Relaxed surfaces of CsSc6Te8 (P2/m)

Miller indices refer to the conventional cell with roughly a = 7.3 Å, b = 4.2 Å, c = 16.0 Å, beta = 90.0°. A slab's termination, or an adsorbate's site, needn't be the most stable one. Unless it was free, the lattice is the bulk crystal's, which may come from another functional.

A (001) slab (2 Cs, 12 Sc and 16 Te atoms), relaxed in r2SCAN:
30
Lattice="7.2539 0 0 0 8.4478 0 0 0 32.4546" pbc="T T F"
Cs 7.224 4.224 8.526
Te 4.776 0 11.153
Te 1.156 2.092 11.205
Te 4.752 4.224 11.192
Te 1.156 6.356 11.205
Sc 7.162 0 12.726
Sc 3.59 2.084 12.724
Sc 3.59 6.364 12.724
Sc 7.199 4.224 12.762
Te 2.358 0 14.532
Te 5.991 2.112 14.537
Te 2.377 4.224 14.526
Te 5.991 6.336 14.537
Sc 7.187 0 16.233
Sc 3.569 2.112 16.227
Sc 7.204 4.224 16.222
Sc 3.569 6.336 16.227
Te 4.76 0 17.928
Te 1.146 2.112 17.918
Te 4.779 4.224 17.922
Te 1.146 6.336 17.918
Sc 7.192 0 19.693
Sc 3.547 2.14 19.731
Sc 7.229 4.224 19.729
Sc 3.547 6.308 19.731
Te 5.981 2.132 21.249
Te 5.981 6.316 21.249
Te 2.385 0 21.263
Te 2.361 4.224 21.301
Cs 7.167 0 23.929

A (001) slab with Sc12Te16 beyond the crystal's formula (6 Cs, 48 Sc and 64 Te atoms, net moment 3.2 μB), relaxed in r2SCAN:
118
Lattice="8.4478 0 0 0 14.5078 0 0 0 48.5292" pbc="T T F"
Cs 0 0.008 8.398
Te 0 2.461 11.189
Te 4.224 2.45 11.151
Te 2.113 6.077 11.156
Te 6.335 6.077 11.156
Te 0 9.708 11.155
Te 4.224 9.71 11.158
Te 2.124 13.332 11.195
Te 6.324 13.332 11.195
Sc 0 7.276 12.64
Sc 4.224 7.282 12.64
Sc 0 0.03 12.74
Sc 4.224 0.062 12.704
Sc 2.136 3.673 12.668
Sc 6.312 3.673 12.668
Sc 2.111 10.877 12.67
Sc 6.336 10.877 12.67
Te 2.114 1.249 14.527
Te 6.334 1.249 14.527
Te 0 4.866 14.516
Te 4.224 4.871 14.524
Te 2.112 8.482 14.518
Te 6.336 8.482 14.518
Te 0 12.106 14.526
Te 4.224 12.116 14.519
Sc 0 0.037 16.221
Sc 4.224 0.038 16.222
Sc 2.11 3.668 16.225
Sc 6.338 3.668 16.225
Sc 0 7.288 16.223
Sc 4.224 7.294 16.225
Sc 2.115 10.903 16.223
Sc 6.333 10.903 16.223
Te 0 2.464 17.924
Te 4.224 2.464 17.922
Te 2.112 6.088 17.914
Te 6.336 6.088 17.914
Te 0 9.712 17.924
Te 4.224 9.713 17.927
Te 2.112 13.334 17.908
Te 6.336 13.334 17.908
Sc 0 0.018 19.7
Sc 4.224 0.017 19.701
Sc 2.111 3.688 19.735
Sc 6.337 3.688 19.735
Sc 0 7.273 19.711
Sc 4.224 7.273 19.712
Sc 2.112 10.943 19.734
Sc 6.336 10.943 19.734
Te 2.112 1.245 21.244
Te 6.336 1.245 21.244
Te 0 4.863 21.28
Te 4.224 4.863 21.279
Te 2.112 8.503 21.25
Te 6.336 8.503 21.25
Te 0 12.12 21.277
Te 4.224 12.119 21.277
Cs 0 0.117 24.265
Cs 4.224 0.117 24.265
Cs 0 7.371 24.265
Cs 4.224 7.371 24.265
Te 0 9.878 27.249
Te 0 2.621 27.253
Te 4.224 2.622 27.252
Te 2.112 6.238 27.279
Te 6.336 6.238 27.279
Te 4.224 9.878 27.25
Te 2.112 13.496 27.285
Te 6.336 13.496 27.285
Sc 0 0.215 28.83
Sc 4.224 0.216 28.829
Sc 2.112 3.799 28.795
Sc 6.336 3.799 28.795
Sc 0 7.468 28.818
Sc 4.224 7.468 28.817
Sc 2.111 11.054 28.794
Sc 6.337 11.054 28.794
Te 2.112 1.407 30.621
Te 6.336 1.407 30.621
Te 0 5.03 30.605
Te 4.224 5.029 30.602
Te 2.112 8.653 30.615
Te 6.336 8.653 30.615
Te 0 12.277 30.605
Te 4.224 12.277 30.607
Sc 0 0.196 32.308
Sc 4.224 0.196 32.307
Sc 2.115 3.838 32.306
Sc 6.333 3.838 32.306
Sc 4.224 7.447 32.304
Sc 0 7.453 32.306
Sc 2.11 11.074 32.304
Sc 6.338 11.074 32.304
Te 0 2.635 34.003
Te 4.224 2.625 34.01
Te 2.112 6.26 34.012
Te 6.336 6.26 34.012
Te 0 9.876 34.013
Te 4.224 9.87 34.005
Te 2.114 13.492 34.002
Te 6.334 13.492 34.002
Sc 0 0.203 35.789
Sc 4.224 0.171 35.826
Sc 2.111 3.865 35.859
Sc 6.336 3.865 35.859
Sc 0 7.465 35.889
Sc 4.224 7.459 35.889
Sc 2.136 11.068 35.862
Sc 6.312 11.068 35.862
Te 2.124 1.409 37.334
Te 6.324 1.409 37.334
Te 0 12.28 37.34
Te 0 5.033 37.375
Te 4.224 5.031 37.371
Te 2.113 8.664 37.373
Te 6.335 8.664 37.373
Te 4.224 12.291 37.379
Cs 0 0.225 40.131

A (001) slab with Cs2 beyond the crystal's formula (6 Cs, 24 Sc and 32 Te atoms, net moment 0.6 μB), relaxed in r2SCAN:
62
Lattice="8.4478 0 0 0 14.5078 0 0 0 32.4546" pbc="T T F"
Cs 4.224 7.294 8.504
Cs 0 14.498 8.508
Cs 4.224 14.502 8.511
Te 0 2.492 11.175
Te 4.224 2.495 11.168
Te 2.097 6.097 11.204
Te 6.351 6.097 11.204
Te 0 9.735 11.15
Te 4.224 9.756 11.195
Te 2.112 13.345 11.225
Te 6.336 13.345 11.225
Sc 2.112 3.674 12.742
Sc 6.335 3.674 12.742
Sc 0 7.342 12.721
Sc 0 0.086 12.8
Sc 4.224 0.086 12.8
Sc 4.224 7.31 12.764
Sc 2.085 10.894 12.751
Sc 6.363 10.894 12.751
Te 2.113 1.27 14.542
Te 6.335 1.27 14.542
Te 0 4.89 14.525
Te 4.224 4.882 14.535
Te 2.11 8.509 14.543
Te 6.338 8.509 14.543
Te 0 12.144 14.537
Te 4.224 12.138 14.526
Sc 0 0.067 16.221
Sc 4.224 0.061 16.222
Sc 2.105 3.685 16.227
Sc 6.343 3.685 16.227
Sc 0 7.304 16.234
Sc 4.224 7.309 16.232
Sc 2.114 10.939 16.227
Sc 6.334 10.939 16.227
Te 0 2.48 17.93
Te 4.224 2.489 17.92
Te 2.113 6.101 17.912
Te 6.335 6.101 17.912
Te 0 9.734 17.918
Te 4.224 9.74 17.928
Te 2.11 13.369 17.912
Te 6.338 13.369 17.912
Sc 0 0.029 19.734
Sc 4.224 0.061 19.691
Sc 2.112 3.697 19.712
Sc 6.335 3.697 19.712
Sc 0 7.284 19.655
Sc 4.224 7.285 19.655
Sc 2.085 10.984 19.704
Sc 6.363 10.984 19.704
Te 2.112 8.534 21.23
Te 6.336 8.534 21.23
Te 2.097 1.274 21.251
Te 6.351 1.274 21.251
Te 0 4.879 21.28
Te 4.224 4.876 21.286
Te 0 12.143 21.304
Te 4.224 12.123 21.26
Cs 0 7.38 23.946
Cs 4.224 7.377 23.943
Cs 4.224 0.076 23.951

A (001) slab with Sc4Te8 beyond the crystal's formula (2 Cs, 16 Sc and 24 Te atoms), relaxed in r2SCAN:
42
Lattice="7.2539 0 0 0 8.4478 0 0 0 35.8524" pbc="T T F"
Te 2.37 0 8.172
Te 5.997 2.112 8.165
Te 2.37 4.224 8.172
Te 5.997 6.336 8.165
Sc 7.194 0 9.638
Sc 3.575 2.112 9.64
Sc 7.194 4.224 9.638
Sc 3.575 6.336 9.64
Te 1.154 2.112 11.539
Te 1.154 6.336 11.539
Te 4.778 0 11.553
Te 4.778 4.224 11.553
Sc 7.22 0 13.357
Sc 3.552 2.112 13.383
Sc 7.22 4.224 13.357
Sc 3.552 6.336 13.383
Te 2.375 0 14.935
Te 5.993 2.112 14.906
Te 2.375 4.224 14.935
Te 5.993 6.336 14.906
Cs 7.137 0 17.926
Cs 7.137 4.224 17.926
Te 4.646 0 20.918
Te 1.027 2.112 20.946
Te 4.646 4.224 20.918
Te 1.027 6.336 20.946
Sc 7.054 0 22.496
Sc 3.469 2.112 22.469
Sc 7.054 4.224 22.496
Sc 3.469 6.336 22.469
Te 2.242 0 24.3
Te 5.866 2.112 24.314
Te 2.242 4.224 24.3
Te 5.866 6.336 24.314
Sc 7.08 0 26.215
Sc 3.446 2.112 26.212
Sc 7.08 4.224 26.215
Sc 3.446 6.336 26.212
Te 4.65 0 27.68
Te 1.024 2.112 27.687
Te 4.65 4.224 27.68
Te 1.024 6.336 27.687
